Relaxed structures: amorphous SiO2/HfO2 with an oxide layer of 75% Li and 25% Mg

Each slab has the added oxide between SiO2 below and HfO2 above. Learned potentials melted, quenched and relaxed it. DFT then relaxed only its middle, for up to 12 steps.

A slab (Hf24Li6Mg2O101Si24), relaxed in r2SCAN:
157
Lattice="10.5 0 0 0 10.5 0 0 0 28" pbc="T T F"
O 8.34 2.939 5.374
O 9.342 5.638 5.614
O 2.795 9.296 5.805
O 0.24 7.899 5.938
O 4.373 0.968 5.962
O 0.444 3.66 5.973
Si 9.357 4.074 6.06
O 2.63 5.498 6.079
O 7.881 7.636 6.335
O 5.598 9.187 6.385
O 5.832 3.13 6.503
Si 9.432 7.019 6.481
Si 4.148 9.952 6.51
O 2.979 3.093 6.579
Si 1.805 4.212 6.704
O 5.072 6.774 6.672
Si 1.552 8.604 6.677
Si 4.413 2.364 6.811
Si 7.42 2.819 6.783
Si 6.339 7.835 6.949
Si 3.541 6.37 7.127
O 8.438 3.956 7.458
O 2.469 7.542 7.542
O 0.802 9.751 7.541
O 7.462 1.465 7.716
O 9.897 6.681 8.022
O 3.784 10.035 8.102
O 1.189 4.68 8.161
O 4.423 2.023 8.399
O 3.766 5.393 8.402
O 6.7 7.83 8.526
Si 0.62 0.262 8.78
O 9.77 1.144 8.767
O 1.883 1.278 8.781
Si 3.447 0.871 8.964
Si 0.252 5.694 9.022
Si 8.202 1.289 9.17
O 7.333 5.591 9.492
O 8.003 2.808 9.737
O 9.748 4.753 9.92
Si 7.245 7.161 9.892
Si 3.904 4.795 10.006
Si 8.193 4.369 10.15
O 0.703 9.844 10.086
O 7.744 0.157 10.2
O 0.731 6.75 10.22
Li 2.461 7.606 10.166
O 5.304 3.923 10.357
O 8.707 7.612 10.441
O 3.737 0.621 10.515
O 2.675 4.021 10.582
O 3.934 6.325 10.72
O 6.189 7.613 11.059
Si 10.021 7.228 11.343
O 3.704 8.727 11.505
Si 6.211 3.258 11.592
O 7.496 4.293 11.648
Si 4.687 7.375 11.698
Si 0.382 10.085 11.669
Si 7.967 0.515 11.833
O 9.665 0.644 11.89
O 6.985 1.826 11.892
Si 3.405 10.309 11.874
O 0.05 8.569 12.095
O 1.831 0.018 12.287
Li 2.438 3.345 12.264
O 9.73 6.201 12.517
O 5.126 3.148 12.802
O 7.586 9.922 12.886
O 4.371 0.456 12.988
Li 6.585 8.413 13.033
O 4.899 7.073 13.219
Si 4.495 1.926 13.742
Li 9.965 4.3 13.719
O 2.968 2.409 13.984
Li 6.401 6.121 14.148
O 8.036 4.833 14.387
O 7.46 7.725 14.422
O 0.249 2.813 14.481
Hf 9.116 6.682 14.482
O 8.284 1.583 14.712
Li 4.087 6.476 14.8
Mg 8.327 9.616 14.751
O 5.476 1.845 15.003
O 10.092 8.376 15.019
Hf 6.981 3.377 15.187
O 5.442 4.863 15.165
O 0.079 5.442 15.179
Si 9.667 2.026 15.422
Hf 1.913 2.108 15.734
O 0.228 0.976 16.056
O 3.118 0.613 16.49
O 8.947 3.142 16.534
O 3.634 6.513 16.645
O 8.678 9.765 16.703
O 3.619 3.16 16.812
O 8.823 6.697 16.77
Mg 4.95 1.621 17.029
Hf 10.243 4.981 17.033
Hf 10.174 8.373 17.027
O 6.377 3.412 17.075
O 1.165 3.558 17.114
Hf 4.781 4.892 17.061
O 1.535 8.837 17.617
O 0.772 6.469 17.837
O 6.623 1.188 18.025
O 6.148 5.656 18.256
Hf 2.665 6.998 18.312
Hf 2.636 10.36 18.342
Hf 7.875 2.916 18.43
O 6.624 8.524 18.357
Hf 7.764 10.14 18.423
Hf 7.617 6.866 18.471
O 1.413 1.366 18.642
Hf 2.513 3.001 18.569
O 8.949 4.788 18.767
O 3.471 4.989 18.841
O 9.014 1.423 18.94
O 3.968 1.532 18.904
O 9.221 8.445 18.905
O 3.718 8.588 18.942
O 2.64 3.227 20.562
O 7.891 3.227 20.552
O 2.641 6.726 20.564
O 7.892 6.726 20.552
O 2.64 10.229 20.563
O 7.891 10.228 20.553
O 5.166 3.222 20.758
O 10.418 3.224 20.753
O 5.166 6.722 20.756
O 10.419 6.724 20.751
O 5.166 10.223 20.758
O 10.418 10.222 20.754
Hf 4.053 1.473 21.05
Hf 9.305 1.473 21.038
Hf 4.053 4.972 21.049
Hf 9.305 4.973 21.037
Hf 4.054 8.472 21.048
Hf 9.306 8.472 21.037
Hf 1.388 3.222 22.145
Hf 6.642 3.222 22.139
Hf 1.387 6.722 22.145
Hf 6.642 6.721 22.139
Hf 1.388 10.222 22.145
Hf 6.642 10.221 22.14
O 2.682 1.476 22.522
O 7.935 1.475 22.51
O 2.682 4.973 22.521
O 7.935 4.974 22.508
O 2.683 8.475 22.519
O 7.934 8.474 22.507
O 0.241 1.473 22.566
O 5.495 1.472 22.571
O 0.241 4.974 22.567
O 5.495 4.972 22.57
O 0.24 8.471 22.567
O 5.494 8.471 22.57

A slab (Hf24Li6Mg2O101Si24), relaxed in r2SCAN:
157
Lattice="10.5 0 0 0 10.5 0 0 0 28" pbc="T T F"
O 6.88 1.986 5.484
O 9.453 3.037 5.473
O 0.9 5.006 5.577
O 8.8 5.603 5.698
O 7.811 8.13 5.719
O 8.746 0.333 5.857
O 3.539 5.602 5.875
O 6.226 5.941 5.977
O 4.389 0.881 6.136
Si 8.409 1.913 6.059
Si 9.922 4.499 6.093
O 1.839 7.519 6.088
O 4.967 3.49 6.182
Si 2.026 5.938 6.341
Si 7.684 6.596 6.32
Si 5.539 1.998 6.406
O 10.185 8.838 6.406
O 2.057 10.131 6.388
Si 4.941 5.082 6.493
Si 8.664 9.329 6.467
Si 1.22 8.806 6.83
Si 3.386 0.126 7.177
O 8.416 2.32 7.631
O 10.035 4.465 7.722
O 1.813 5.718 7.941
O 7.998 6.759 7.934
O 3.985 9.291 7.863
O 5.978 1.661 7.952
O 8.048 9.364 7.987
O 4.933 5.23 8.097
O 3.024 1.074 8.421
O 1.68 3.224 8.519
O 1.264 8.725 8.452
Si 0.859 4.606 8.636
O 5.887 7.891 8.646
Si 7.259 2.281 8.746
Si 7.469 8.053 8.787
Si 4.512 8.521 9.164
Si 2.79 2.397 9.319
O 6.725 3.694 9.373
O 0.028 0.3 9.469
Si 5.247 4.409 9.457
O 4.165 3.206 9.576
O 3.588 7.271 9.709
Si 0.679 9.319 9.825
O 7.885 1.294 9.902
O 0.618 4.656 10.252
O 10.067 8.326 10.42
O 7.613 8.44 10.354
O 4.575 9.589 10.408
Si 9.422 0.992 10.48
O 5.107 5.452 10.712
O 2.068 2.296 10.778
O 1.93 9.272 10.876
O 9.95 2.429 10.988
Si 3.878 6.47 11.135
Li 6.285 10.132 11.136
Si 0.806 3.269 11.174
Si 8.742 8.831 11.549
Si 3.397 9.273 11.574
O 9.357 10.394 11.636
O 2.848 5.49 11.919
Li 0.215 7.167 11.864
O 3.922 7.787 12.115
O 7.311 9.549 12.544
O 9.072 7.723 12.613
O 1.093 3.769 12.694
O 3.4 10.383 12.672
Si 1.835 5.183 13.2
O 0.829 6.387 13.415
O 8.31 3.366 13.945
Si 7.264 9.921 14.136
O 0.031 1.579 14.194
Mg 9.032 7.11 14.429
O 5.712 10.227 14.389
Mg 1.572 2.68 14.541
Si 9.103 2.184 14.611
O 2.445 4.639 14.617
O 8.03 0.821 14.687
Hf 3.796 10.176 14.657
Li 6.705 3.149 14.803
Li 1.493 7.289 14.849
O 7.871 8.633 14.909
O 2.959 1.429 15.094
O 2.857 8.471 15.072
Li 0.139 0.062 15.417
O 9.284 2.501 16.262
O 9.415 6.952 16.331
O 6.603 2.716 16.636
O 1.351 3.03 16.606
O 1.44 6.662 16.645
O 9.298 10.074 16.734
Hf 2.505 4.856 16.793
O 6.787 6.697 16.8
O 3.956 10.133 16.764
O 1.453 10.152 16.843
O 6.718 10.034 16.898
Hf 7.999 8.339 17.021
Hf 7.943 1.171 17.098
O 3.896 6.274 17.136
Hf 2.756 8.3 17.134
Hf 2.754 1.411 17.189
O 3.844 3.404 17.221
Li 7.758 5.019 17.244
O 9.431 4.791 18.142
Hf 10.477 6.559 18.123
Hf 10.469 3.073 18.172
Hf 5.496 2.965 18.269
Hf 5.508 6.67 18.279
Hf 0.059 10.057 18.322
Hf 5.332 10.066 18.336
O 9.409 8.268 18.541
O 4.224 8.351 18.511
O 4.22 1.31 18.571
O 9.38 1.37 18.56
O 1.482 4.821 18.6
O 1.416 1.396 18.74
O 6.341 4.799 18.712
O 1.432 8.319 18.712
O 6.723 1.3 18.792
O 6.719 8.347 18.786
O 0.258 3.07 20.406
O 5.508 3.075 20.414
O 0.256 6.574 20.406
O 5.508 6.575 20.413
O 0.259 10.075 20.41
O 5.51 10.077 20.413
O 2.788 3.076 20.601
O 8.037 3.077 20.607
O 2.788 6.574 20.606
O 8.038 6.578 20.613
O 2.789 10.074 20.605
O 8.039 10.079 20.608
Hf 1.674 1.324 20.887
Hf 6.923 1.328 20.897
Hf 1.675 4.823 20.888
Hf 6.926 4.827 20.898
Hf 1.676 8.325 20.889
Hf 6.926 8.329 20.896
Hf 4.259 3.075 21.997
Hf 9.513 3.075 21.994
Hf 4.262 6.574 21.998
Hf 9.515 6.575 21.997
Hf 4.261 10.074 21.996
Hf 9.513 10.077 21.996
O 0.311 1.325 22.366
O 3.116 1.327 22.413
O 5.559 1.325 22.373
O 8.368 1.328 22.421
O 0.311 4.823 22.363
O 3.116 4.824 22.418
O 5.56 4.826 22.372
O 8.37 4.826 22.424
O 0.312 8.32 22.365
O 3.117 8.325 22.419
O 5.559 8.324 22.369
O 8.37 8.331 22.423

A slab (Hf24Li6Mg2O101Si24), relaxed in r2SCAN:
157
Lattice="10.5 0 0 0 10.5 0 0 0 28" pbc="T T F"
O 8.882 0.385 5.166
O 0.942 1.291 5.26
O 3.593 0.827 5.393
O 0.524 9.231 5.389
O 6.196 0.616 5.479
O 0.556 6.672 5.621
Si 10.387 0.167 5.746
O 2.601 3.229 5.902
Si 7.65 1.052 6.012
Si 2.325 1.642 6.002
O 7.774 2.646 5.959
O 9.667 4.363 6.117
O 2.803 8.039 6.125
Si 1.197 8.036 6.241
O 5.389 7.23 6.308
Si 4.857 0.524 6.377
O 7.023 5.058 6.382
Si 8.195 3.984 6.738
O 4.294 5.002 6.713
Si 0.125 5.529 6.687
Si 5.708 5.776 6.97
Si 4.173 8.086 6.986
Si 2.924 4.26 7.117
O 4.696 9.592 7.078
O 1.544 5.079 7.347
O 10.269 0.291 7.356
O 7.701 0.554 7.564
O 2.305 1.253 7.605
O 4.858 1.587 7.635
O 9.619 6.216 7.781
O 0.794 8.129 7.839
O 8.339 3.732 8.335
O 8.791 8.791 8.261
Si 8.999 10.402 8.267
Si 3.509 1.893 8.512
O 3.242 3.494 8.522
O 3.883 7.493 8.48
Si 9.894 7.629 8.517
O 5.988 5.991 8.557
Li 2.058 7.497 9.3
Si 5.083 6.915 9.549
O 9.405 0.477 9.711
O 3.625 1.098 9.891
Si 7.954 4.108 9.944
Li 5.048 10.008 9.961
O 10.15 7.461 10.054
O 5.675 8.204 10.203
O 6.365 3.885 10.318
Li 2.245 10.419 10.337
O 8.4 5.529 10.593
O 4.521 5.839 10.639
O 8.808 2.925 10.682
O 2.356 8.552 10.674
Si 8.893 1.36 10.98
O 7.42 0.745 11.257
Si 5.331 4.599 11.398
Li 4.347 1.371 11.72
Hf 8.965 7.161 11.709
Li 4.317 8.39 11.755
O 4.199 3.537 11.907
O 5.211 10.096 11.925
Si 1.609 8.627 12.096
O 9.853 1.089 12.235
Si 6.751 10.158 12.24
O 1.635 10.296 12.223
O 0.122 8.076 12.418
O 7.635 8.727 12.367
O 6.15 5.172 12.658
O 1.587 2.417 12.755
Si 0.814 1.002 12.958
O 2.705 7.872 13.071
Hf 3.098 3.364 13.565
O 8.698 6.404 13.555
O 4.221 1.64 13.699
O 7.054 0.166 13.806
O 7.312 2.963 13.916
O 3.134 5.304 13.875
Si 2.6 6.772 14.3
Hf 7.204 5 14.372
O 0.678 0.611 14.491
Hf 7.622 8.452 14.568
Si 7.35 1.573 14.677
O 1.177 6.698 14.938
O 6.539 6.896 14.899
Si 4.439 1.366 15.248
Mg 9.898 6.401 15.313
O 3.678 7.432 15.401
O 8.633 1.231 15.521
O 1.171 3.141 15.745
O 6.053 1.642 15.776
O 8.731 4.839 15.804
O 9.106 8.185 15.799
O 4.178 10.426 15.828
O 3.769 2.756 15.877
O 5.977 4.722 16.071
O 6.621 9.154 16.079
Hf 0.013 1.44 16.164
Mg 5.929 6.731 16.758
Si 3.102 7.928 16.818
O 2.19 9.229 17.037
Hf 5.424 3.298 17.329
Hf 2.119 3.316 17.427
Hf 5.479 10.063 17.366
O 2.376 6.671 17.486
O 9.989 10.335 17.506
O 9.648 2.609 17.553
O 9.818 6.446 17.6
Hf 9.066 4.42 17.73
O 4.482 8.233 17.732
O 1.633 1.432 17.766
Hf 8.912 8.372 17.833
O 4.709 1.395 18.004
O 3.857 4.393 18.011
Li 8.63 1.104 18.139
O 7.322 6.984 18.239
O 7.26 3.445 18.263
O 7.412 10.014 18.338
O 0.767 4.473 18.383
Hf 1.234 10.079 18.477
Hf 0.966 6.428 18.764
O 0.326 8.335 18.872
O 5.253 3.098 19.63
O 5.162 6.506 19.612
O 5.165 9.996 19.56
O 8.721 4.886 19.894
O 8.6 1.328 20.014
O 8.605 8.332 20.014
O 2.713 10.033 19.997
Hf 4.311 1.359 20.083
O 2.82 3 20.065
Hf 4.239 4.775 20.089
O 2.695 6.576 20.071
Hf 4.333 8.233 20.128
Hf 7.166 3.062 20.335
Hf 7.165 6.565 20.334
Hf 7.166 10.063 20.338
O 6.276 1.312 20.96
O 0.251 3.053 20.991
O 6.277 4.813 20.953
O 0.25 6.558 20.994
O 6.275 8.313 20.961
O 0.25 10.057 21.002
Hf 9.688 1.311 21.707
Hf 9.689 4.811 21.694
Hf 9.688 8.311 21.703
O 3.328 1.309 21.88
Hf 2.002 3.058 21.927
O 3.33 4.813 21.879
Hf 2.002 6.559 21.929
O 3.332 8.311 21.891
Hf 2.003 10.056 21.933
O 8.472 6.555 22.05
O 8.474 3.06 22.054
O 8.471 10.057 22.06
O 0.962 1.311 22.776
O 0.963 4.806 22.767
O 0.961 8.305 22.774

A slab (Hf24Li6Mg2O101Si24), relaxed in r2SCAN:
157
Lattice="10.5 0 0 0 10.5 0 0 0 28" pbc="T T F"
O 8.595 2.858 5.361
O 0.786 3.398 5.537
O 10.207 0.818 5.625
O 5.875 2.416 5.682
O 2.65 5.409 5.699
O 3.262 2.797 5.836
O 3.583 8.041 5.909
O 1.741 9.798 5.901
Si 10.053 2.413 5.963
O 4.184 0.282 6.121
Si 2.167 3.931 6.24
Si 7.246 3.088 6.262
O 9.866 8.601 6.319
Si 4.482 1.883 6.366
Si 0.245 10.005 6.435
O 7.181 4.684 6.545
O 5.073 6.066 6.473
Si 3.532 6.531 6.513
O 7.477 7.368 6.511
Si 3.209 9.513 6.497
Si 6.567 6.095 7.048
Si 8.673 8.107 7.343
O 10.048 2.59 7.573
O 7.49 2.323 7.671
O 2.063 4.099 7.875
Li 6.985 0.314 7.989
O 4.572 2.184 7.956
O 2.935 6.519 8.034
O 0.291 10.341 8.026
O 3.147 9.309 8.099
O 8.343 9.506 8.138
Si 8.811 2.454 8.593
O 8.938 7.068 8.613
O 6.499 6.269 8.669
Si 2.335 5.307 8.946
Si 9.527 10.202 9.035
O 5.789 0.073 9.28
Si 4.779 1.366 9.366
O 8.758 3.826 9.388
O 8.897 1.123 9.468
O 0.938 5.624 9.665
Si 7.599 6.931 9.673
Si 3.211 9.571 9.705
O 3.372 0.709 9.874
O 3.419 4.93 10.097
O 5.514 2.437 10.338
O 7.077 8.347 10.268
O 9.844 9.394 10.341
O 1.885 8.933 10.356
O 4.457 8.867 10.461
O 7.839 5.818 10.809
Si 8.528 4.355 10.912
Si 6 9.468 10.88
Si 0.532 8.74 11.236
Si 0.59 5.694 11.265
O 6.785 0.454 11.507
O 0.112 7.208 11.48
Si 6.531 2.073 11.556
O 7.753 3.115 11.58
O 9.942 4.611 11.624
Si 3.364 4.786 11.749
O 3.449 3.177 12.073
O 1.87 5.314 12.132
O 5.74 9.057 12.495
O 4.415 5.636 12.603
Li 4.144 7.854 12.569
O 0.605 9.496 12.62
O 5.82 2.272 12.997
Si 4.183 2.49 13.357
O 3.918 0.939 13.666
Hf 5.819 0.05 13.842
O 2.828 8.816 13.894
Si 1.207 9.038 14.101
Li 0.372 1.623 14.236
O 6.856 4.975 14.444
O 9.328 2.706 14.507
O 4.027 3.394 14.636
O 7.571 0.558 14.68
Hf 4.809 5.3 14.732
O 0.561 7.723 14.743
O 0.918 10.434 14.927
O 3.104 6.284 15.197
Si 8.49 1.673 15.429
O 5.489 7.124 15.391
O 5.074 9.825 15.457
Hf 8.347 4.504 15.583
Li 3.605 0.988 15.746
Hf 3.607 8.095 15.682
O 7.536 2.727 16.245
O 10.181 5.192 16.256
O 9.528 1.135 16.597
O 4.854 4.86 16.845
Hf 0.5 7.01 16.784
O 9.806 8.727 16.807
O 1.948 8.576 16.912
Hf 0.662 10.275 16.984
O 5.023 1.461 17.094
O 7.54 5.345 17.196
O 2.348 0.745 17.278
Hf 5.996 6.667 17.333
O 4.568 8.336 17.448
Mg 6.018 3.217 17.492
Hf 5.787 10.017 17.514
O 7.13 8.243 17.67
Mg 0.723 4.217 17.785
O 1.886 5.898 17.863
O 2.387 3.298 18.178
O 7.541 0.062 18.351
Hf 3.54 4.953 18.523
Hf 3.58 1.679 18.56
Hf 8.7 1.77 18.625
Hf 8.843 8.715 18.557
O 9.987 7.035 18.73
O 7.364 3.047 18.848
Li 3.351 8.672 18.816
Li 8.293 4.663 18.938
O 10.207 10.312 18.919
O 10.088 3.213 18.955
O 4.952 6.418 19.023
O 4.746 3.309 19.054
O 4.622 10.358 19.065
O 3.601 1.524 20.671
O 8.851 1.53 20.665
O 3.597 5.028 20.669
O 8.846 5.03 20.666
O 3.6 8.528 20.672
O 8.849 8.521 20.669
O 0.877 1.523 20.867
O 6.129 1.524 20.858
O 0.875 5.024 20.871
O 6.124 5.024 20.859
O 0.877 8.518 20.87
O 6.126 8.525 20.86
Hf 5.011 3.273 21.15
Hf 5.01 6.774 21.148
Hf 10.262 3.273 21.153
Hf 10.26 6.771 21.159
Hf 5.01 10.275 21.153
Hf 10.264 10.271 21.152
Hf 7.598 1.524 22.248
Hf 7.595 5.023 22.25
Hf 2.348 1.521 22.256
Hf 2.349 5.022 22.257
Hf 2.348 8.52 22.259
Hf 7.595 8.523 22.251
O 3.641 3.273 22.622
O 8.889 3.276 22.621
O 3.644 6.774 22.625
O 8.89 6.773 22.63
O 3.641 10.276 22.628
O 8.89 10.277 22.619
O 1.199 3.272 22.683
O 6.448 3.274 22.676
O 1.201 6.771 22.689
O 6.448 6.774 22.674
O 1.199 10.27 22.681
O 6.449 10.274 22.677

A slab (Hf24Li6Mg2O101Si24), relaxed in r2SCAN:
157
Lattice="10.5 0 0 0 10.5 0 0 0 27" pbc="T T F"
O 2.804 2.815 5.071
O 8.186 3.61 5.052
O 5.684 2.677 5.218
O 4.209 0.537 5.282
O 9.304 6.249 5.309
O 7.726 0.898 5.436
O 0.268 4.088 5.392
O 0.856 7.983 5.493
Si 4.201 2.12 5.644
Si 7.235 2.443 5.727
Si 9.264 4.665 5.725
O 8.827 8.846 5.735
O 6.186 9.282 5.714
O 3.549 8.567 5.802
Si 1.425 3.113 5.962
Si 9.853 7.605 6.045
Si 4.667 9.713 6.102
Si 7.643 9.903 6.128
O 0.707 1.694 6.356
Si 2.077 8.446 6.477
O 1.689 9.894 7.082
O 4.124 2.274 7.25
O 7.365 2.613 7.349
O 1.978 3.761 7.348
O 8.797 4.752 7.28
Si 0.971 0.713 7.639
O 2.145 7.383 7.71
O 10.065 7.369 7.671
O 4.688 10.034 7.691
O 7.71 10.076 7.738
Si 2.926 2.761 8.217
Si 7.881 3.848 8.267
O 10.11 0.345 8.402
O 1.993 1.491 8.646
Si 0.854 7.152 8.674
O 6.484 4.443 8.829
Si 8.757 10.191 8.96
Si 4.873 10.149 9.296
O 8.809 3.519 9.553
O 3.152 3.613 9.582
O 5.458 1.122 9.697
O 0.679 5.927 9.69
Li 10.482 4.251 9.845
O 6.166 6.713 9.825
O 9.139 8.841 9.778
O 6.032 9.17 9.842
O 1.231 8.211 9.851
O 8.139 0.707 10.016
O 3.517 9.888 10.175
Si 6.266 5.178 10.257
Si 6.758 1.166 10.686
Si 6.215 7.929 10.876
Si 3.323 4.38 11.041
Si 1.399 7.049 11.049
O 4.921 4.717 11.072
O 7.048 2.65 11.166
O 7.62 5.08 11.168
Si 8.394 3.613 11.325
O 2.457 5.761 11.32
Si 9.186 8.428 11.344
Si 2.803 9.626 11.602
O 10.01 3.366 11.668
O 7.68 7.955 11.668
O 1.452 0.143 11.791
O 10.331 7.285 11.815
O 6.487 0.272 12.004
Mg 1.154 2.31 12.044
O 5.093 7.762 11.965
O 2.304 8.143 12
O 2.81 3.346 12.188
O 9.505 9.741 12.292
O 3.703 10.243 12.85
Si 0.325 10.349 13.015
O 8.079 3.62 13.142
Hf 5.489 0.12 13.617
Mg 5.507 7.014 13.636
O 0.295 1.356 13.663
Li 9.687 3.069 13.78
Li 10.35 7.457 13.782
Si 6.751 3.647 14.008
O 5.911 5.061 14.048
O 0.817 9.185 14.046
O 5.861 2.229 14.056
Li 3.373 3.441 14.113
O 5.978 8.847 14.231
Li 2.745 10.048 14.44
O 2.109 3.202 15.529
O 4.46 0.287 15.63
O 7.191 3.617 15.642
O 9.905 3.474 15.729
O 10.076 7.253 15.739
O 4.61 7.025 15.762
O 1.839 0.184 15.884
O 6.954 0.161 15.899
O 9.766 0.161 15.928
O 7.164 7.053 15.871
O 4.672 3.65 16.022
Hf 0.68 1.885 16.102
Hf 0.494 9.042 16.126
Hf 5.946 5.371 16.241
Hf 6.046 8.773 16.235
Hf 5.885 1.912 16.264
Li 0.5 5.263 16.268
O 2.2 5.464 17.103
O 2.192 8.633 17.163
Hf 3.255 0.157 17.348
Hf 3.115 3.637 17.281
Hf 8.695 3.65 17.335
Hf 8.692 7.041 17.318
Hf 8.448 0.187 17.414
Hf 3.358 7.019 17.404
O 7.388 1.989 17.606
O 7.431 5.285 17.581
O 7.513 8.838 17.608
O 2.082 1.885 17.689
O 4.626 1.75 17.823
O 9.925 1.896 17.831
O 9.905 5.356 17.827
O 4.669 8.928 17.778
O 4.697 5.423 17.872
O 9.956 8.872 17.859
O 3.515 0.123 19.491
O 8.766 0.116 19.491
O 3.511 3.611 19.487
O 8.762 3.619 19.491
O 3.517 7.117 19.486
O 8.765 7.116 19.492
O 0.792 0.116 19.689
O 6.045 0.117 19.682
O 0.79 3.617 19.687
O 6.04 3.615 19.684
O 0.793 7.115 19.681
O 6.043 7.117 19.688
Hf 4.926 1.865 19.975
Hf 10.178 1.866 19.975
Hf 4.929 5.365 19.971
Hf 10.176 5.366 19.975
Hf 4.93 8.867 19.973
Hf 10.178 8.865 19.975
Hf 2.264 0.116 21.076
Hf 7.513 0.116 21.075
Hf 2.263 3.615 21.074
Hf 7.511 3.615 21.075
Hf 2.264 7.114 21.07
Hf 7.515 7.115 21.078
O 8.805 1.868 21.446
O 3.558 5.365 21.441
O 3.558 8.868 21.442
O 8.809 8.866 21.448
O 1.115 1.867 21.502
O 3.557 1.867 21.45
O 6.364 1.865 21.501
O 1.117 5.368 21.5
O 6.366 5.366 21.499
O 8.808 5.367 21.45
O 1.117 8.863 21.501
O 6.367 8.869 21.503

A slab (Hf24Li6Mg2O101Si24), relaxed in r2SCAN:
157
Lattice="10.5 0 0 0 10.5 0 0 0 27" pbc="T T F"
O 7.322 1.73 5.005
O 6.641 9.567 5.084
O 9.236 10.458 5.113
O 0.609 8.67 5.229
O 7.77 4.581 5.322
O 7.495 7.1 5.27
O 1.306 0.767 5.473
O 10.034 6.24 5.536
Si 7.697 0.242 5.557
O 2.22 6.694 5.73
O 4.83 7.526 5.672
Si 6.352 8.117 5.816
Si 0.179 10.134 5.768
O 3.028 2.708 5.943
Si 7.357 3.101 5.911
Si 8.454 5.959 5.912
O 4.219 4.967 6.032
Si 0.727 7.261 6.03
Si 3.73 6.478 6.297
O 5.844 3.1 6.528
Si 1.938 1.7 6.645
Si 4.263 3.494 6.699
O 8.655 2.882 6.84
O 7.672 0.173 7.191
O 0.671 2.4 7.446
O 6.643 8.289 7.399
O 0.143 10.117 7.398
O 8.443 6.073 7.546
O 0.541 7.594 7.631
O 2.887 0.908 7.731
O 3.634 6.554 7.894
Si 9.725 2.888 8.027
Si 7.491 9.409 8.2
O 3.903 3.24 8.292
Si 0.024 8.908 8.479
O 10.012 4.357 8.662
O 8.92 8.921 8.797
Si 3.424 1.847 8.973
Si 8.845 5.475 8.982
O 9.437 2.056 9.439
O 4.627 0.969 9.527
O 7.442 4.846 9.535
Si 3.484 6.184 9.484
O 6.657 9.801 9.483
O 2.398 5.02 9.926
O 0.776 9.134 9.88
O 4.955 5.792 10.013
O 9.512 6.452 10.022
O 2.92 7.558 10.14
O 2.488 2.319 10.187
Si 5.798 0.318 10.348
Li 0.631 5.748 10.573
Si 6.37 5.334 10.674
O 6.754 1.442 10.931
Li 9.449 10.021 10.871
Si 9.863 2.489 10.99
Si 2.168 3.721 11.004
Si 1.75 8.32 10.985
O 0.485 3.67 11.081
O 5.205 9.78 11.447
O 6.974 6.541 11.537
O 6.106 3.988 11.557
O 10.442 1.115 11.668
Mg 9.06 7.194 11.732
O 8.551 3.021 11.826
O 0.832 7.305 11.798
O 2.533 9.516 11.798
O 8.296 9.027 11.895
Si 6.956 2.681 11.95
Mg 6.474 8.336 12.029
O 2.805 3.976 12.393
Si 3.969 9.547 12.536
O 4.339 8.077 13.062
Si 10.448 0.605 13.277
O 6.353 2.154 13.372
O 0.13 9.5 13.394
O 4.172 0.355 13.476
O 8.877 0.794 13.652
O 9.13 7.14 13.736
Li 0.581 7.586 13.748
Hf 8.582 9.19 13.949
O 6.674 8.558 14.044
O 1.061 1.355 14.157
Li 3.005 4.457 14.19
Si 5.143 1.449 14.253
Hf 5.375 7.076 14.595
O 4.102 2.557 14.801
O 6.812 5.792 14.761
Li 7.816 1.632 14.919
O 3.609 6.155 15.243
Hf 8.758 5.884 15.293
O 5.988 0.753 15.434
Hf 2.381 1.804 15.531
O 0.217 6.554 15.707
O 8.956 9.956 15.823
O 1.716 3.622 15.877
O 8.87 3.884 15.862
O 3.458 0.165 16.339
O 5.321 7.628 16.492
O 8.474 7.048 16.905
Hf 3.345 6.739 17.094
Hf 5.543 0.314 17.392
O 1.93 8.316 17.385
O 1.769 1.633 17.532
O 7.363 1.603 17.502
Hf 0.153 7.07 17.556
Hf 8.674 10.419 17.615
Hf 8.257 3.479 17.671
Hf 0.976 3.674 17.698
O 7.04 5.017 17.762
O 1.85 5.58 17.776
Hf 6.645 6.999 17.828
O 7.049 9.315 17.814
Li 5.282 3.854 17.998
Hf 2.5 10.207 17.993
O 4.639 1.844 18.226
O 9.836 2.209 18.191
O 9.883 5.084 18.171
O 4.655 5.718 18.206
O 9.939 8.952 18.265
O 4.312 9.261 18.272
O 5.989 0.181 19.843
O 5.986 3.683 19.844
O 0.74 7.184 19.849
O 5.988 7.18 19.842
O 0.739 0.18 19.854
O 0.738 3.679 19.851
O 3.461 0.184 20.036
O 8.714 0.181 20.044
O 3.457 3.681 20.035
O 8.712 3.683 20.043
O 3.462 7.182 20.043
O 8.71 7.184 20.038
Hf 4.577 1.933 20.323
Hf 9.829 1.932 20.335
Hf 4.574 5.431 20.325
Hf 9.825 5.435 20.329
Hf 4.577 8.933 20.323
Hf 9.829 8.932 20.334
Hf 1.996 0.181 21.435
Hf 7.241 0.18 21.43
Hf 1.991 3.68 21.433
Hf 7.238 3.681 21.43
Hf 1.991 7.181 21.434
Hf 7.238 7.181 21.428
O 0.696 1.933 21.811
O 5.945 1.934 21.797
O 0.693 5.436 21.802
O 5.941 5.432 21.8
O 0.699 8.931 21.809
O 5.945 8.933 21.798
O 3.14 1.932 21.852
O 8.386 1.931 21.856
O 3.135 5.428 21.854
O 8.383 5.434 21.853
O 3.141 8.935 21.853
O 8.387 8.929 21.857
